Relaxed structures: Ima2 Ba2In2O5(100) on Pnnm CaCl2(010)

2 cells of Ba2In2O5(100) on 3 of CaCl2(010), with [001] along [100]; the film is strained by +4.1% and +1.7% in the plane and −2.5% along its normal. The learned potential PET-MAD placed the film on the substrate, for up to three pairs of terminations. DFT then relaxed up to 6 Å on each side of the interface, with the rest of the substrate held and the rest of the film rigid, and the same atoms of each slab alone.

The interface (24 Ba, 18 Ca, 36 Cl, 24 In and 60 O atoms), relaxed in r2SCAN+rVV10:
162
Lattice="0 6.2035 0 -12.4273 0 0 0 0 57.6" pbc="T T F"
Cl -12.422 4.192 6.57
Cl -8.28 4.192 6.57
Cl -4.138 4.192 6.57
Ca -10.353 3.147 7.856
Ca -6.211 3.147 7.856
Ca -2.068 3.147 7.856
Cl -12.423 1.544 8.812
Cl -8.281 1.544 8.812
Cl -4.138 1.544 8.812
Cl -10.354 4.706 10.059
Cl -6.212 4.706 10.059
Cl -2.07 4.706 10.059
Ca -8.285 0 11.05
Ca -4.142 0 11.05
Ca 0 0 11.05
Cl -10.356 1.423 12.123
Cl -6.214 1.423 12.123
Cl -2.071 1.423 12.123
Cl -8.285 4.525 13.197
Cl -4.142 4.525 13.197
Cl 0 4.525 13.197
Ca -10.356 3.102 14.278
Ca -6.214 3.102 14.278
Ca -2.071 3.102 14.278
Cl -8.285 1.679 15.358
Cl -4.142 1.679 15.358
Cl 0 1.679 15.358
Cl -10.356 4.78 16.433
Cl -6.214 4.78 16.433
Cl -2.071 4.78 16.433
Ca -8.285 0 17.513
Ca -4.142 0 17.513
Ca 0 0 17.513
Cl -10.356 1.423 18.594
Cl -6.214 1.423 18.594
Cl -2.071 1.423 18.594
Cl -8.285 4.525 19.669
Cl -4.142 4.525 19.669
Cl 0 4.525 19.669
Ca -2.162 3.043 20.7
Ca -10.319 3.14 20.727
Ca -6.16 3.047 20.809
Cl -0.012 1.696 21.6
Cl -4.138 1.575 21.917
Cl -8.274 1.717 21.896
Cl -10.283 4.896 22.853
Cl -2.143 4.548 22.954
Cl -6.097 4.555 23.121
Ca -0.137 6.167 23.585
Ca -8.046 6.189 24.043
Ca -4.042 5.722 24.52
Cl -10.749 1.749 24.879
Cl -2.056 1.475 24.991
O -0.088 5.072 25.538
Cl -5.936 1.021 25.673
O -8.758 5.346 25.86
In -1.51 3.677 26.138
In -10.671 5.716 26.118
O -3.283 4.626 26.236
O -0.773 2.895 27.846
O -10.872 0.201 27.997
O -7.337 3.27 28.03
Ba -4.754 3.144 28.073
Ba -1.173 0.177 28.203
Ba -10.388 2.865 28.189
Ba -7.671 5.924 28.154
O -2.887 1.533 29.758
O -2.865 4.667 29.794
O -9.038 1.457 29.979
In -1.27 3.131 29.987
O -9.161 4.576 29.988
In -7.499 3.036 30.062
O -5.852 4.683 30.132
In -10.653 6.151 30.129
O -5.89 1.503 30.154
O -12.218 4.675 30.203
In -4.367 6.198 30.176
O -12.217 1.541 30.253
Ba -10.49 3.055 31.808
Ba -4.276 3.055 31.808
Ba -7.585 6.162 31.803
Ba -1.372 6.162 31.803
O -10.237 0.114 32.257
O -4.023 0.114 32.257
O -7.858 3.24 32.263
O -1.644 3.24 32.263
O -6.62 0.837 34.111
O -0.406 0.837 34.111
In -7.077 2.889 34.111
In -0.863 2.889 34.111
O -11.466 3.938 34.111
O -5.252 3.938 34.111
In -11.011 5.993 34.11
In -4.797 5.993 34.11
O -10.234 0.119 35.961
O -4.02 0.119 35.961
O -7.858 3.243 35.958
O -1.645 3.243 35.958
Ba -10.49 3.056 36.412
Ba -4.276 3.056 36.412
Ba -7.587 6.156 36.418
Ba -1.373 6.156 36.418
O -12.17 1.524 38.027
O -5.956 1.524 38.027
O -12.114 4.621 38.036
O -5.9 4.621 38.036
In -7.485 3.091 38.179
In -1.271 3.091 38.179
In -10.592 6.195 38.181
In -4.378 6.195 38.181
O -9.008 1.52 38.325
O -2.794 1.52 38.325
O -9.062 4.628 38.331
O -2.849 4.628 38.331
Ba -10.692 3.06 39.943
Ba -4.479 3.06 39.943
Ba -7.383 6.157 39.948
Ba -1.169 6.157 39.948
O -10.964 0.139 40.402
O -4.751 0.139 40.402
O -7.13 3.216 40.397
O -0.916 3.216 40.397
In -7.904 2.891 42.25
In -1.69 2.891 42.25
O -8.359 0.837 42.25
O -2.146 0.837 42.25
O -9.727 3.939 42.251
O -3.513 3.939 42.251
In -10.184 5.991 42.25
In -3.97 5.991 42.25
O -10.965 0.141 44.097
O -4.752 0.141 44.097
O -7.127 3.221 44.1
O -0.913 3.221 44.1
Ba -10.694 3.054 44.558
Ba -4.48 3.054 44.558
Ba -7.383 6.158 44.551
Ba -1.169 6.158 44.551
O -9.075 4.671 46.116
O -2.861 4.671 46.116
O -9.042 1.51 46.219
O -2.828 1.51 46.219
In -10.585 6.19 46.221
In -4.372 6.19 46.221
In -7.42 3.066 46.378
In -1.207 3.066 46.378
O -12.043 4.629 46.445
O -5.83 4.629 46.445
O -12.104 1.482 46.525
O -5.89 1.482 46.525
Ba -10.312 3.107 48.076
Ba -4.098 3.107 48.076
Ba -7.617 6.006 48.185
Ba -1.404 6.006 48.185
O -7.817 3.352 48.389
O -1.603 3.352 48.389
O -10.149 6.086 48.822
O -3.935 6.086 48.822
In -11.306 0.008 50.358
In -5.093 0.008 50.358
O -6.84 0.116 51.019
O -0.626 0.116 51.019

The strained slab of Ima2 Ba2In2O5(100) alone (24 Ba, 24 In and 60 O atoms), relaxed in r2SCAN+rVV10:
108
Lattice="0 6.2035 0 -12.4273 0 0 0 0 38.4" pbc="T T F"
O -0.898 5.221 6.509
In -1.69 3.485 7.11
O -9.633 4.316 7.087
In -11.458 4.974 7.345
O -2.957 2.075 7.437
O -0.276 3.406 8.623
Ba -8.026 5.529 8.692
O -11.024 0.144 8.813
Ba -10.114 2.544 8.92
O -7.308 3.114 8.885
Ba -1.323 0.408 9.021
Ba -4.728 2.985 9.114
O -2.838 4.725 10.467
O -2.871 1.614 10.714
O -9.166 4.493 10.777
O -8.957 1.318 10.87
In -1.166 3.201 10.887
In -7.491 2.983 10.957
O -5.846 4.645 11.031
In -10.672 6.112 10.973
O -5.823 1.528 11.088
O -12.236 1.551 11.092
In -4.378 6.173 11.059
O -12.198 4.695 11.319
Ba -10.483 3.046 12.676
Ba -4.269 3.046 12.676
Ba -7.579 6.153 12.671
Ba -1.365 6.153 12.671
O -10.23 0.105 13.125
O -4.016 0.105 13.125
O -7.851 3.231 13.13
O -1.637 3.231 13.13
O -6.613 0.828 14.979
O -0.4 0.828 14.979
In -7.07 2.88 14.978
In -0.857 2.88 14.978
O -11.459 3.929 14.978
O -5.245 3.929 14.978
In -11.004 5.983 14.978
In -4.79 5.983 14.978
O -10.227 0.11 16.828
O -4.013 0.11 16.828
O -7.852 3.234 16.825
O -1.638 3.234 16.825
Ba -10.483 3.047 17.28
Ba -4.269 3.047 17.28
Ba -7.58 6.147 17.286
Ba -1.366 6.147 17.286
O -12.163 1.515 18.895
O -5.95 1.515 18.895
O -12.107 4.611 18.903
O -5.893 4.611 18.903
In -7.478 3.081 19.046
In -1.264 3.081 19.046
In -10.585 6.185 19.048
In -4.372 6.185 19.048
O -9.001 1.51 19.192
O -2.788 1.51 19.192
O -9.055 4.618 19.199
O -2.842 4.618 19.199
Ba -10.685 3.051 20.81
Ba -4.472 3.051 20.81
Ba -7.376 6.148 20.815
Ba -1.163 6.148 20.815
O -10.958 0.129 21.27
O -4.744 0.129 21.27
O -7.123 3.207 21.265
O -0.909 3.207 21.265
O -8.352 0.827 23.118
O -2.139 0.827 23.118
In -7.897 2.881 23.117
In -1.683 2.881 23.117
O -9.72 3.93 23.118
O -3.506 3.93 23.118
In -10.177 5.981 23.118
In -3.963 5.981 23.118
O -10.958 0.132 24.965
O -4.745 0.132 24.965
O -7.12 3.211 24.968
O -0.906 3.211 24.968
Ba -10.687 3.045 25.426
Ba -4.473 3.045 25.426
Ba -7.376 6.148 25.419
Ba -1.163 6.148 25.419
O -9.068 4.662 26.984
O -2.854 4.662 26.984
O -9.035 1.501 27.087
O -2.821 1.501 27.087
In -10.579 6.181 27.088
In -4.365 6.181 27.088
In -7.414 3.056 27.246
In -1.2 3.056 27.246
O -12.036 4.62 27.313
O -5.823 4.62 27.313
O -12.097 1.472 27.393
O -5.883 1.472 27.393
Ba -10.305 3.098 28.944
Ba -4.092 3.098 28.944
Ba -7.61 5.997 29.052
Ba -1.397 5.997 29.052
O -7.81 3.342 29.256
O -1.596 3.342 29.256
O -10.142 6.077 29.69
O -3.928 6.077 29.69
In -11.3 6.202 31.226
In -5.086 6.202 31.226
O -6.833 0.106 31.887
O -0.62 0.106 31.887
